Relaxed structures: P-1 Ca2V2O7(101) on Pca21 HfO2(100)

1 cell of Ca2V2O7(101) on 2 of HfO2(100), with [010] along [011]; the film is strained by +3.6% and −2.4% in the plane and +0.2% along its normal. The learned potential PET-MAD placed the film on the substrate, for up to three pairs of terminations. DFT then relaxed up to 6 Å on each side of the interface, with the rest of the substrate held and the rest of the film rigid, and the same atoms of each slab alone.

The interface (16 Ca, 28 Hf, 112 O and 16 V atoms), relaxed in r2SCAN+rVV10:
172
Lattice="5.0147 5.0371 0 -5.0147 5.0371 0 0 0 56" pbc="T T F"
O 0.014 3.817 6.715
O 0.014 8.854 6.715
O -2.552 6.164 6.901
O 2.463 6.164 6.901
Hf 1.203 2.534 7.65
Hf 1.203 7.571 7.65
Hf -1.223 4.989 7.832
Hf 3.792 4.989 7.832
O -2.295 3.434 8.518
O 2.72 3.434 8.518
O 0.083 1.286 8.767
O 0.083 6.323 8.767
O 0.109 3.794 9.306
O 0.11 8.831 9.306
O -2.277 5.881 9.644
O 2.738 5.881 9.644
Hf -1.196 2.518 10.24
Hf -1.197 7.554 10.24
Hf -3.836 5.009 10.565
Hf 1.179 5.009 10.565
O -2.835 3.27 11.137
O 2.18 3.27 11.137
O -0.183 1.26 11.557
O -0.183 6.297 11.557
O -0.191 3.772 11.864
O -0.191 8.809 11.864
O -2.869 5.731 12.352
O 2.146 5.731 12.352
Hf 1.165 2.522 12.87
Hf 1.165 7.559 12.87
Hf -1.165 5.04 13.211
Hf 3.85 5.04 13.211
O -2.146 3.213 13.729
O 2.869 3.213 13.729
O 0.203 1.261 14.267
O 0.203 6.298 14.267
O 0.203 3.779 14.426
O 0.203 8.816 14.426
O -2.146 5.731 14.963
O 2.869 5.731 14.963
Hf -1.165 2.521 15.481
Hf -1.165 7.559 15.481
Hf -3.849 5.04 15.822
Hf 1.165 5.04 15.822
O -2.869 3.213 16.341
O 2.146 3.213 16.341
O -0.203 1.261 16.878
O -0.203 6.298 16.878
O -0.203 3.779 17.037
O -0.203 8.816 17.037
O -2.869 5.731 17.574
O 2.146 5.731 17.574
Hf 1.165 2.522 18.093
Hf 1.165 7.559 18.093
Hf -1.165 5.04 18.434
Hf 3.85 5.04 18.434
O -2.146 3.213 18.952
O 2.869 3.213 18.952
O 0.194 1.255 19.449
O 0.197 6.29 19.448
O 0.194 3.781 19.722
O 0.204 8.809 19.682
O -2.169 5.748 20.188
O 2.848 5.767 20.188
Hf -1.169 2.502 20.737
Hf -1.175 7.544 20.709
Hf -3.85 5.021 21.031
Hf 1.225 5.017 21.086
O 2.204 3.263 21.616
O -2.762 3.321 21.721
O -0.17 1.206 21.991
O -0.154 6.271 21.995
O -0.202 8.781 22.328
O -0.129 3.732 22.408
O -2.847 5.855 22.804
O 2.212 5.848 22.909
Hf 1.162 2.436 23.428
Hf 1.046 7.489 23.436
Hf -1.274 4.938 23.507
Hf 3.88 4.995 23.703
O 2.533 3.491 24.411
O -2.446 3.589 24.447
O -0.205 1.503 24.541
O -0.146 6.136 24.533
O 0.203 8.785 24.934
V -3.329 4.181 26.146
Ca -1.193 7.395 26.124
O -2.956 5.811 26.213
O -2.182 3.354 26.94
O -0.011 6 27.46
O 2.68 3.688 27.624
O 0.428 8.918 27.591
O -1.026 1.047 28.308
Ca 1.071 2.147 28.306
V 3.974 4.412 28.448
V -0.383 5.515 28.985
Ca -2.454 2.648 29.118
O -0.277 3.829 29.11
O -2.059 5.976 29.333
O 0.798 6.284 30.042
O 3.806 3.981 30.081
O 1.087 1.964 30.586
O -3.166 4.016 30.779
O -1.572 1.695 31.145
V -2.839 5.622 31.148
Ca 1.992 4.817 31.463
Ca 0.015 7.872 31.66
V -0.166 1.999 31.98
O -1.424 5.927 31.977
O 0.192 3.594 32.359
O -4.098 5.67 32.535
O 3.321 3.718 33.055
O 1.174 6.428 33.139
O -1.051 1.59 33.778
Ca -0.602 4.984 34.014
O -2.692 3.759 34.074
V 2.356 7.12 34.222
V 2.888 3.286 34.652
O -2.092 6.647 34.799
Ca -4.187 5.423 34.855
O 1.277 3.773 35.094
O -0.946 9.016 35.735
O 1.923 6.687 35.819
O -0.69 4.73 36.332
O 0.049 1.768 36.517
V 0.395 3.368 36.89
O -3.364 4.481 36.894
Ca 0.215 7.576 37.215
Ca 3.248 5.585 37.417
O 1.809 3.64 37.734
V -1.947 4.749 37.736
O -1.59 6.344 38.116
O -0.865 3.383 38.291
O 1.539 6.468 38.811
O -0.608 9.178 38.895
O -2.833 4.34 39.534
O 0.541 1.472 39.831
Ca 2.631 2.697 39.77
V -4.44 4.833 39.978
V 1.107 6.036 40.408
Ca -0.954 3.136 40.612
O 1.141 4.36 40.556
O -0.504 6.523 40.85
O 2.287 6.729 41.491
O 0.141 9.437 41.575
O -2.472 7.48 42.089
O -1.732 4.518 42.273
V -1.387 6.118 42.646
O -0.131 2.194 42.651
Ca 3.449 5.29 42.971
Ca 1.467 8.335 43.173
V 1.284 2.51 43.47
O 0.014 6.414 43.489
O 1.582 4.12 43.815
O -2.633 6.184 44.052
O -0.212 9.201 44.512
O 2.654 6.879 44.635
O 0.456 2.19 45.298
O -1.32 4.294 45.601
Ca 0.857 5.422 45.594
V -1.205 2.612 45.698
V -0.544 8.786 46.112
Ca -2.703 6.021 46.347
O -0.499 7.129 46.329
O 2.784 4.16 46.515
O -4.442 4.574 47.102
O -1.579 2.124 47.242
O 0.649 4.759 47.962
V 1.998 3.85 48.163
O 1.611 2.163 48.315
Ca -0.361 0.949 48.607
O 3.066 4.493 49.286

The strained slab of P-1 Ca2V2O7(101) alone (16 Ca, 56 O and 16 V atoms), relaxed in r2SCAN+rVV10:
88
Lattice="5.0147 5.0371 0 -5.0147 5.0371 0 0 0 38.4" pbc="T T F"
O 0.38 8.636 7.242
Ca -1.239 7.156 7.845
O -3.201 5.946 8.197
V -3.57 4.255 8.362
O -2.211 3.364 8.57
O -0.026 6.027 9.26
O 2.899 3.51 9.402
O 0.669 9.02 10.018
Ca 1.127 2.092 10.164
O 3.918 6.021 10.18
V 3.984 4.365 10.406
V -0.365 5.511 10.806
Ca -2.418 2.703 10.928
O -0.23 3.827 10.899
O -2.028 5.918 11.214
O 0.788 6.279 11.875
O 3.65 3.957 12.008
O 1.067 1.917 12.449
O -3.143 3.979 12.705
O -1.577 1.7 13.016
V -2.848 5.594 13.037
Ca 1.961 4.845 13.369
Ca 0.007 7.863 13.538
V -0.174 1.99 13.858
O -1.432 5.918 13.855
O 0.183 3.585 14.237
O -4.107 5.661 14.413
O 3.312 3.709 14.933
O 1.165 6.419 15.017
O -1.06 1.581 15.655
Ca -0.611 4.975 15.892
O -2.7 3.75 15.952
V 2.347 7.111 16.1
V 2.88 3.277 16.529
Ca -4.195 5.415 16.733
O -2.101 6.638 16.677
O 1.269 3.764 16.972
O -0.955 9.007 17.613
O 1.914 6.678 17.697
O -0.699 4.721 18.21
O 0.041 1.759 18.394
V 0.386 3.359 18.768
O -3.372 4.472 18.772
Ca 0.207 7.568 19.092
Ca 3.24 5.576 19.294
O 1.801 3.631 19.611
V -1.956 4.74 19.614
O -1.598 6.335 19.993
O -0.874 3.374 20.169
O 1.531 6.46 20.689
O -0.616 9.169 20.773
O -2.841 4.331 21.412
Ca 2.623 2.688 21.648
O 0.533 1.463 21.708
V -4.449 4.824 21.856
V 1.098 6.027 22.286
O 1.132 4.351 22.433
Ca -0.962 3.128 22.489
O -0.513 6.514 22.728
O 2.279 6.721 23.369
O 0.133 9.428 23.453
O -2.48 7.471 23.966
O -1.74 4.509 24.151
O -0.139 2.185 24.528
V -1.395 6.109 24.524
Ca 3.44 5.281 24.848
Ca 1.458 8.326 25.051
V 1.276 2.501 25.348
O 0.005 6.405 25.367
O 1.573 4.112 25.693
O -2.641 6.175 25.93
O -0.22 9.192 26.39
O 2.645 6.87 26.513
O 0.447 2.181 27.176
O -1.328 4.285 27.478
Ca 0.849 5.413 27.472
V -1.214 2.603 27.576
V -0.552 8.777 27.989
Ca -2.712 6.012 28.224
O -0.507 7.12 28.207
O 2.776 4.151 28.392
O -4.451 4.566 28.98
O -1.587 2.115 29.12
O 0.641 4.75 29.839
V 1.99 3.841 30.041
O 1.602 2.154 30.193
Ca -0.369 0.941 30.485
O 3.058 4.484 31.164
